Relaxed surfaces of NaTe2ClO4 (P4/mmm)

Miller indices refer to the conventional cell with roughly a = 3.7 Å, c = 9.1 Å. A slab's termination, or an adsorbate's site, needn't be the most stable one. Unless it was free, the lattice is the bulk crystal's, which may come from another functional.

A (110) slab (5 Cl, 5 Na, 20 O and 10 Te atoms), relaxed in r2SCAN+rVV10:
40
Lattice="5.1084 0 0 0 9.0542 0 0 0 27.591" pbc="T T F"
O 4.827 1.435 7.509
O 4.827 7.619 7.509
Na 3.02 0 8.04
Cl 2.458 4.527 8.6
Te 4.966 2.607 8.855
Te 4.966 6.447 8.855
O 1.198 1.634 9.911
O 1.198 7.42 9.911
O 3.65 1.652 9.951
O 3.65 7.402 9.951
Na 4.975 0 11.144
Te 2.397 2.498 11.266
Te 2.397 6.556 11.266
Cl 4.957 4.527 11.373
O 1.111 1.57 12.497
O 3.676 1.569 12.51
O 1.111 7.484 12.497
O 3.676 7.485 12.51
Na 2.393 0 13.796
Te 4.945 2.454 13.796
Cl 2.402 4.527 13.796
Te 4.945 6.6 13.796
O 1.111 1.57 15.094
O 3.676 1.569 15.081
O 1.111 7.484 15.094
O 3.676 7.485 15.081
Cl 4.957 4.527 16.218
Te 2.397 2.498 16.325
Te 2.397 6.556 16.325
Na 4.975 0 16.447
O 3.65 1.652 17.64
O 3.65 7.402 17.64
O 1.198 1.634 17.68
O 1.198 7.42 17.68
Te 4.966 2.607 18.736
Te 4.966 6.447 18.736
Cl 2.458 4.527 18.991
Na 3.02 0 19.551
O 4.827 1.435 20.082
O 4.827 7.619 20.082

A (110) slab (7 Cl, 7 Na, 28 O and 14 Te atoms), relaxed in r2SCAN+rVV10 with the first 20 atoms held:
56
Lattice="5.1084 0 0 0 9.0542 0 0 0 32.6994" pbc="T T F"
Na 2.554 0 13.796
Te 0 2.475 13.796
Cl 2.554 4.527 13.796
Te 0 6.579 13.796
O 1.277 1.588 15.073
O 3.831 1.588 15.073
O 1.277 7.466 15.073
O 3.831 7.466 15.073
Na 0 0 16.35
Te 2.554 2.475 16.35
Cl 0 4.527 16.35
Te 2.554 6.579 16.35
O 1.277 1.588 17.627
O 3.831 1.588 17.627
O 1.277 7.466 17.627
O 3.831 7.466 17.627
Na 2.554 0 18.904
Te 0 2.475 18.904
Cl 2.554 4.527 18.904
Te 0 6.579 18.904
O 4.987 1.428 7.508
O 4.987 7.626 7.508
Na 3.164 0 8.071
Cl 2.635 4.527 8.592
Te 0.029 2.602 8.851
Te 0.029 6.452 8.851
O 1.378 1.629 9.9
O 1.378 7.425 9.9
O 3.829 1.653 9.96
O 3.829 7.401 9.96
Na 0.034 0 11.15
Te 2.565 2.503 11.262
Te 2.565 6.551 11.262
Cl 0.009 4.527 11.372
O 1.262 1.588 12.487
O 3.832 1.581 12.517
O 1.262 7.466 12.487
O 3.832 7.474 12.517
O 1.262 1.588 20.213
O 3.832 1.581 20.183
O 1.262 7.466 20.213
O 3.832 7.474 20.183
Cl 0.009 4.527 21.327
Te 2.565 2.503 21.438
Te 2.565 6.551 21.438
Na 0.034 0 21.549
O 3.829 1.653 22.74
O 3.829 7.401 22.74
O 1.378 1.629 22.799
O 1.378 7.425 22.799
Te 0.029 2.602 23.848
Te 0.029 6.452 23.848
Cl 2.635 4.527 24.108
Na 3.164 0 24.628
O 4.987 1.428 25.191
O 4.987 7.626 25.191
